Relaxed structures from a DFT study of Al(N(CH3)2)(EtCp) adsorbed on Al/Co-terminated CoAl(110)

They can include metastable forms and reference structures, such as a clean host or a free molecule. Learned potentials proposed many of the starting structures, and made any amorphous part.

A slab (Al57C9Co56H15N), relaxed in rev-vdW-DF2 with the first 56 atoms held:
138
Lattice="13.9062 0 0 -4.6354 11.472 0 0 0 25" pbc="T T F"
Al 0 0 6
Al 6.953 0 6
Co 4.635 0.819 6
Co 11.589 0.819 6
Al 2.318 1.639 6
Al 9.271 1.639 6
Co 0 2.458 6
Co 6.953 2.458 6
Al 4.635 3.278 6
Al 11.589 3.278 6
Co 2.318 4.097 6
Co 9.271 4.097 6
Al 0 4.917 6
Al 6.953 4.917 6
Co -2.318 5.736 6
Co 4.635 5.736 6
Al 2.318 6.555 6
Al 9.271 6.555 6
Co 0 7.375 6
Co 6.953 7.375 6
Al -2.318 8.194 6
Al 4.635 8.194 6
Co 2.318 9.014 6
Co 9.271 9.014 6
Al 0 9.833 6
Al 6.953 9.833 6
Co -2.318 10.653 6
Co 4.635 10.653 6
Al 3.477 0 8.007
Al 10.43 0 8.007
Co 1.159 0.819 8.007
Co 8.112 0.819 8.007
Al 5.794 1.639 8.007
Al 12.747 1.639 8.007
Co 3.477 2.458 8.007
Co 10.43 2.458 8.007
Al 1.159 3.278 8.007
Al 8.112 3.278 8.007
Co -1.159 4.097 8.007
Co 5.794 4.097 8.007
Al 3.477 4.917 8.007
Al 10.43 4.917 8.007
Co 1.159 5.736 8.007
Co 8.112 5.736 8.007
Al -1.159 6.555 8.007
Al 5.794 6.555 8.007
Co 3.477 7.375 8.007
Co 10.43 7.375 8.007
Al 1.159 8.194 8.007
Al 8.112 8.194 8.007
Co -1.159 9.014 8.007
Co 5.794 9.014 8.007
Al -3.477 9.833 8.007
Al 3.477 9.833 8.007
Co 1.159 10.653 8.007
Co 8.112 10.653 8.007
Al 0.006 -0.001 10.004
Al 6.954 0.005 10.045
Co 4.633 0.817 9.989
Co 11.579 0.832 10.016
Al 2.313 1.637 10.021
Co 6.958 2.444 10.007
Co -0.002 2.459 9.994
Al 4.628 3.281 10.008
Al 11.592 3.279 10.032
Co 2.315 4.096 9.996
Co 9.285 4.078 10.006
Al 0.005 4.919 10.009
Al 6.946 4.925 10
Co -2.31 5.735 9.986
Co 4.628 5.741 9.993
Al 2.317 6.557 10.02
Al 9.274 6.554 10.001
Co 0.001 7.375 9.992
Co 6.952 7.375 9.979
Al -2.315 8.195 10.016
Al 4.631 8.188 10.002
Co 2.317 9.021 9.997
Co 9.28 9.011 9.99
Al -0.002 9.833 10.013
Al 6.963 9.827 10.006
Co -2.317 10.654 9.997
Co 4.628 10.667 10.014
Al 9.263 1.641 10.055
Co 1.139 0.801 11.946
Co 3.473 2.468 11.939
Co -1.132 4.119 11.935
Co 5.779 4.117 11.921
Co 1.153 5.729 11.941
Co 8.111 5.739 11.912
Co 3.489 7.387 11.939
Co 10.429 7.369 11.934
Co -1.157 9.018 11.941
Co 5.813 9.001 11.934
Co 1.135 10.639 11.944
Co 8.129 10.636 11.938
Al 8.073 3.32 12.044
Al 3.459 0.005 12.131
Al 10.429 0.004 12.052
Co 8.113 0.841 12.122
Al 5.761 1.647 12.076
Al 12.753 1.62 12.101
Co 10.434 2.455 12.068
Al 1.162 3.267 12.132
Al 3.473 4.929 12.133
Al 10.433 4.938 12.072
Al -1.159 6.569 12.133
Al 5.807 6.569 12.146
Al 1.159 8.184 12.12
Al 8.12 8.172 12.082
Al 3.507 9.835 12.098
Al -3.476 9.818 12.153
C 8.336 1.861 13.929
C 9.593 2.673 13.935
Al 6.709 10.004 13.907
C 10.701 1.751 14.012
C 8.673 0.456 14.121
C 10.182 0.357 14.323
H 7.447 2.262 14.429
H 9.611 3.649 14.429
H 11.633 2.067 14.491
H 3.403 9.044 14.566
H 2.094 11.223 14.743
H 7.453 7.435 14.95
C 3.137 11.166 15.098
H 10.389 0.115 15.386
C 3.493 9.72 15.432
N 7.403 9.478 15.495
C 7.811 8.107 15.746
H 8.914 8.007 15.8
H 4.522 9.62 15.814
H 7.809 0.271 16.045
H 2.811 9.341 16.208
H 7.603 11.418 16.325
C 7.87 10.371 16.537
H 8.974 10.332 16.636
H 7.396 7.739 16.705
H 7.444 10.102 17.525

A slab (Al57C9Co56H15N), relaxed in rev-vdW-DF2 with the first 56 atoms held:
138
Lattice="13.9062 0 0 -4.6354 11.472 0 0 0 25" pbc="T T F"
Al 0 0 6
Al 6.953 0 6
Co 4.635 0.819 6
Co 11.589 0.819 6
Al 2.318 1.639 6
Al 9.271 1.639 6
Co 0 2.458 6
Co 6.953 2.458 6
Al 4.635 3.278 6
Al 11.589 3.278 6
Co 2.318 4.097 6
Co 9.271 4.097 6
Al 0 4.917 6
Al 6.953 4.917 6
Co -2.318 5.736 6
Co 4.635 5.736 6
Al 2.318 6.555 6
Al 9.271 6.555 6
Co 0 7.375 6
Co 6.953 7.375 6
Al -2.318 8.194 6
Al 4.635 8.194 6
Co 2.318 9.014 6
Co 9.271 9.014 6
Al 0 9.833 6
Al 6.953 9.833 6
Co -2.318 10.653 6
Co 4.635 10.653 6
Al 3.477 0 8.007
Al 10.43 0 8.007
Co 1.159 0.819 8.007
Co 8.112 0.819 8.007
Al 5.794 1.639 8.007
Al 12.747 1.639 8.007
Co 3.477 2.458 8.007
Co 10.43 2.458 8.007
Al 1.159 3.278 8.007
Al 8.112 3.278 8.007
Co -1.159 4.097 8.007
Co 5.794 4.097 8.007
Al 3.477 4.917 8.007
Al 10.43 4.917 8.007
Co 1.159 5.736 8.007
Co 8.112 5.736 8.007
Al -1.159 6.555 8.007
Al 5.794 6.555 8.007
Co 3.477 7.375 8.007
Co 10.43 7.375 8.007
Al 1.159 8.194 8.007
Al 8.112 8.194 8.007
Co -1.159 9.014 8.007
Co 5.794 9.014 8.007
Al -3.477 9.833 8.007
Al 3.477 9.833 8.007
Co 1.159 10.653 8.007
Co 8.112 10.653 8.007
Al 0.006 -0.001 10.004
Al 6.954 0.005 10.045
Co 4.632 0.817 9.989
Co 11.578 0.832 10.016
Al 2.313 1.637 10.021
Co 6.958 2.444 10.007
Co -0.003 2.459 9.995
Al 4.628 3.281 10.008
Al 11.592 3.278 10.032
Co 2.315 4.096 9.996
Co 9.285 4.078 10.006
Al 0.005 4.919 10.009
Al 6.946 4.925 10
Co -2.31 5.735 9.986
Co 4.628 5.741 9.993
Al 2.317 6.557 10.02
Al 9.274 6.553 10.001
Co 0.001 7.375 9.992
Co 6.951 7.375 9.979
Al -2.315 8.195 10.016
Al 4.631 8.188 10.001
Co 2.317 9.021 9.997
Co 9.279 9.011 9.99
Al -0.003 9.833 10.013
Al 6.963 9.827 10.006
Co -2.318 10.654 9.998
Co 4.627 10.667 10.014
Al 9.263 1.641 10.055
Co 1.139 0.801 11.946
Co 3.472 2.468 11.939
Co -1.132 4.119 11.935
Co 5.779 4.117 11.921
Co 1.153 5.729 11.941
Co 8.111 5.739 11.912
Co 3.489 7.387 11.939
Co 10.429 7.369 11.934
Co -1.157 9.018 11.941
Co 5.813 9.001 11.933
Co 1.134 10.639 11.944
Co 8.128 10.635 11.939
Al 8.073 3.32 12.044
Al 3.459 0.005 12.131
Al 10.429 0.004 12.053
Co 8.112 0.841 12.121
Al 5.761 1.647 12.075
Al 12.753 1.619 12.101
Co 10.433 2.455 12.069
Al 1.162 3.267 12.132
Al 3.473 4.929 12.133
Al 10.432 4.938 12.072
Al -1.159 6.569 12.133
Al 5.807 6.569 12.146
Al 1.159 8.184 12.12
Al 8.12 8.172 12.083
Al 3.506 9.835 12.098
Al -3.477 9.817 12.153
C 8.335 1.86 13.928
C 9.591 2.672 13.934
Al 6.706 10.001 13.908
C 10.699 1.75 14.011
C 8.671 0.455 14.12
C 10.18 0.356 14.322
H 7.445 2.262 14.428
H 9.61 3.648 14.429
H 11.631 2.065 14.492
H 3.395 9.043 14.564
H 2.091 11.225 14.743
H 7.423 7.423 14.948
C 3.135 11.166 15.097
H 10.386 0.114 15.386
C 3.487 9.719 15.43
N 7.379 9.464 15.501
H 8.871 7.978 15.832
C 7.77 8.089 15.754
H 4.517 9.617 15.81
H 7.808 0.27 16.045
H 2.806 9.341 16.207
H 7.583 11.399 16.342
C 7.833 10.349 16.557
H 7.331 7.721 16.703
H 8.933 10.297 16.681
H 7.381 10.081 17.533

A slab (Al57C9Co56H15N), relaxed in rev-vdW-DF2 with the first 56 atoms held:
138
Lattice="13.9062 0 0 -4.6354 11.472 0 0 0 25" pbc="T T F"
Al 0 0 6
Al 6.953 0 6
Co 4.635 0.819 6
Co 11.589 0.819 6
Al 2.318 1.639 6
Al 9.271 1.639 6
Co 0 2.458 6
Co 6.953 2.458 6
Al 4.635 3.278 6
Al 11.589 3.278 6
Co 2.318 4.097 6
Co 9.271 4.097 6
Al 0 4.917 6
Al 6.953 4.917 6
Co -2.318 5.736 6
Co 4.635 5.736 6
Al 2.318 6.555 6
Al 9.271 6.555 6
Co 0 7.375 6
Co 6.953 7.375 6
Al -2.318 8.194 6
Al 4.635 8.194 6
Co 2.318 9.014 6
Co 9.271 9.014 6
Al 0 9.833 6
Al 6.953 9.833 6
Co -2.318 10.653 6
Co 4.635 10.653 6
Al 3.477 0 8.007
Al 10.43 0 8.007
Co 1.159 0.819 8.007
Co 8.112 0.819 8.007
Al 5.794 1.639 8.007
Al 12.747 1.639 8.007
Co 3.477 2.458 8.007
Co 10.43 2.458 8.007
Al 1.159 3.278 8.007
Al 8.112 3.278 8.007
Co -1.159 4.097 8.007
Co 5.794 4.097 8.007
Al 3.477 4.917 8.007
Al 10.43 4.917 8.007
Co 1.159 5.736 8.007
Co 8.112 5.736 8.007
Al -1.159 6.555 8.007
Al 5.794 6.555 8.007
Co 3.477 7.375 8.007
Co 10.43 7.375 8.007
Al 1.159 8.194 8.007
Al 8.112 8.194 8.007
Co -1.159 9.014 8.007
Co 5.794 9.014 8.007
Al -3.477 9.833 8.007
Al 3.477 9.833 8.007
Co 1.159 10.653 8.007
Co 8.112 10.653 8.007
Al 6.953 0 10.018
Co 4.636 0.82 9.998
Co 11.584 0.831 10.003
Al 2.323 1.638 10.012
Al 9.278 1.641 10.045
Co -0.004 2.463 10.006
Co 6.956 2.455 9.994
Al 4.633 3.276 10.022
Al 11.585 3.286 10.013
Co 2.313 4.096 9.998
Co 9.269 4.088 9.989
Al -0.006 4.909 10.047
Al 6.944 4.92 10.005
Co -2.305 5.728 9.993
Co 4.631 5.734 9.995
Al 2.316 6.553 10.014
Al 9.259 6.569 10.002
Co 0.004 7.368 9.994
Co 6.944 7.382 9.995
Al -2.31 8.193 10.002
Al 4.632 8.196 10.021
Co 2.318 9.014 9.995
Co 9.269 9.015 9.987
Al 0.004 9.832 10.016
Al 6.948 9.829 10.008
Co -2.309 10.654 9.99
Co 4.635 10.66 10.003
Al -4.626 11.465 10.007
Co 3.463 2.443 11.948
Co 5.804 4.104 11.94
Co 8.079 5.752 11.921
Co 3.464 7.367 11.941
Co 10.434 7.397 11.918
Co -1.156 9.005 11.932
Co 5.803 9.022 11.947
Co 8.126 10.646 11.949
Co 1.156 10.655 11.943
Co 1.159 0.809 11.958
Co 8.106 0.813 11.956
Al 12.758 1.616 12.027
Al 10.361 5.005 12.01
Co 1.172 5.739 11.951
Al 5.784 1.644 12.122
Co 10.482 2.501 12.06
Al 1.157 3.27 12.111
Al 8.114 3.295 12.087
Co -1.248 4.072 12.054
Al 3.485 4.906 12.129
Al -1.162 6.555 12.121
Al 5.781 6.566 12.134
Al 1.156 8.201 12.134
Al -3.462 9.824 12.065
Al 3.476 9.822 12.124
Al 5.821 11.466 12.128
Al 8.12 8.205 12.151
Al -1.165 11.459 12.154
C 11.874 2.906 13.715
H -1.513 3.947 13.795
Al 13.727 0.122 13.955
C 10.448 2.877 14.065
H 9.909 3.801 14.32
H 8.279 1.081 14.394
C 12.55 1.822 14.551
H -3.583 9.082 14.641
C 10.227 1.71 14.926
H -0.529 2.245 15.146
C 11.44 1.168 15.258
C 8.866 1.251 15.332
N -4.206 10.911 15.521
C -3.548 9.619 15.603
H 4.669 10.616 15.645
H 8.335 2.079 15.838
H 11.571 0.301 15.908
H -2.481 9.716 15.889
C 4.194 11.456 16.177
H 9.868 8.969 16.355
H 3.157 11.167 16.398
C 0.437 0.093 16.817
H -0.051 1.076 16.787
H 9.355 0.12 17.134
H 1.472 0.242 17.185
H 9.181 10.953 17.577

A slab (Al57C9Co56H15N), relaxed in rev-vdW-DF2 with the first 56 atoms held:
138
Lattice="13.9062 0 0 -4.6354 11.472 0 0 0 25" pbc="T T F"
Al 0 0 6
Al 6.953 0 6
Co 4.635 0.819 6
Co 11.589 0.819 6
Al 2.318 1.639 6
Al 9.271 1.639 6
Co 0 2.458 6
Co 6.953 2.458 6
Al 4.635 3.278 6
Al 11.589 3.278 6
Co 2.318 4.097 6
Co 9.271 4.097 6
Al 0 4.917 6
Al 6.953 4.917 6
Co -2.318 5.736 6
Co 4.635 5.736 6
Al 2.318 6.555 6
Al 9.271 6.555 6
Co 0 7.375 6
Co 6.953 7.375 6
Al -2.318 8.194 6
Al 4.635 8.194 6
Co 2.318 9.014 6
Co 9.271 9.014 6
Al 0 9.833 6
Al 6.953 9.833 6
Co -2.318 10.653 6
Co 4.635 10.653 6
Al 3.477 0 8.007
Al 10.43 0 8.007
Co 1.159 0.819 8.007
Co 8.112 0.819 8.007
Al 5.794 1.639 8.007
Al 12.747 1.639 8.007
Co 3.477 2.458 8.007
Co 10.43 2.458 8.007
Al 1.159 3.278 8.007
Al 8.112 3.278 8.007
Co -1.159 4.097 8.007
Co 5.794 4.097 8.007
Al 3.477 4.917 8.007
Al 10.43 4.917 8.007
Co 1.159 5.736 8.007
Co 8.112 5.736 8.007
Al -1.159 6.555 8.007
Al 5.794 6.555 8.007
Co 3.477 7.375 8.007
Co 10.43 7.375 8.007
Al 1.159 8.194 8.007
Al 8.112 8.194 8.007
Co -1.159 9.014 8.007
Co 5.794 9.014 8.007
Al -3.477 9.833 8.007
Al 3.477 9.833 8.007
Co 1.159 10.653 8.007
Co 8.112 10.653 8.007
Al 13.903 -0.001 10.032
Co 4.631 0.834 10.007
Co 11.591 0.819 9.994
Al 9.275 1.641 10.021
Co 0.01 2.446 10.016
Co 6.956 2.461 9.989
Al 4.634 3.273 10.045
Al 11.583 3.279 10.004
Co 2.326 4.083 10.014
Co 9.271 4.096 9.998
Al -0.01 4.923 10.006
Al 6.956 4.917 10.013
Co 4.637 5.729 9.997
Co 11.58 5.739 9.99
Al 2.322 6.561 10.001
Al 9.268 6.555 10.016
Co 0.002 7.375 9.979
Co 6.952 7.375 9.992
Al -2.321 8.196 10.001
Al 4.637 8.193 10.02
Co 2.325 9.009 9.993
Co 9.263 9.015 9.986
Al 0.007 9.824 10
Al 6.949 9.831 10.009
Co -2.332 10.672 10.006
Co 4.638 10.654 9.996
Al 2.325 11.468 10.008
Al 2.326 1.637 10.055
Co 8.116 0.809 11.939
Co 10.45 2.477 11.946
Co -1.175 4.114 11.939
Co 5.819 4.11 11.944
Co 1.141 5.749 11.932
Co 8.11 5.732 11.941
Co 3.464 7.362 11.939
Co 10.431 7.381 11.934
Co -1.158 9.011 11.912
Co 5.8 9.021 11.941
Co 1.175 10.633 11.921
Co 8.085 10.631 11.935
Al -1.12 11.43 12.044
Al 10.427 0.011 12.132
Co 1.155 0.823 12.068
Al 5.828 1.631 12.076
Al 12.742 1.658 12.101
Co 3.475 2.437 12.122
Al 1.159 3.274 12.053
Al 8.13 3.273 12.131
Al 3.447 4.914 12.098
Al -1.167 6.578 12.083
Al 5.794 6.566 12.12
Al 1.146 8.181 12.146
Al 8.112 8.181 12.133
Al -3.479 9.812 12.072
Al 3.48 9.821 12.133
Al 10.43 4.932 12.153
C 1.994 0.605 13.935
C 3.252 1.416 13.929
Al 0.25 4.751 13.907
C 0.887 1.529 14.011
C 2.916 2.821 14.122
C 1.407 2.922 14.323
H 4.141 1.014 14.428
H -2.66 11.101 14.43
H -0.046 1.214 14.491
H 3.565 5.704 14.564
H 4.862 3.52 14.746
H -0.455 7.331 14.954
C 3.818 3.581 15.099
H 1.201 3.164 15.387
C 3.468 5.029 15.43
N -0.431 5.287 15.497
H 2.438 5.134 15.807
C -0.818 6.663 15.751
H -1.92 6.78 15.812
H 3.777 3.006 16.047
H 4.148 5.406 16.209
H -0.65 3.35 16.328
C -0.901 4.399 16.543
H 11.903 4.453 16.651
H -0.393 7.025 16.709
H -0.463 4.662 17.527
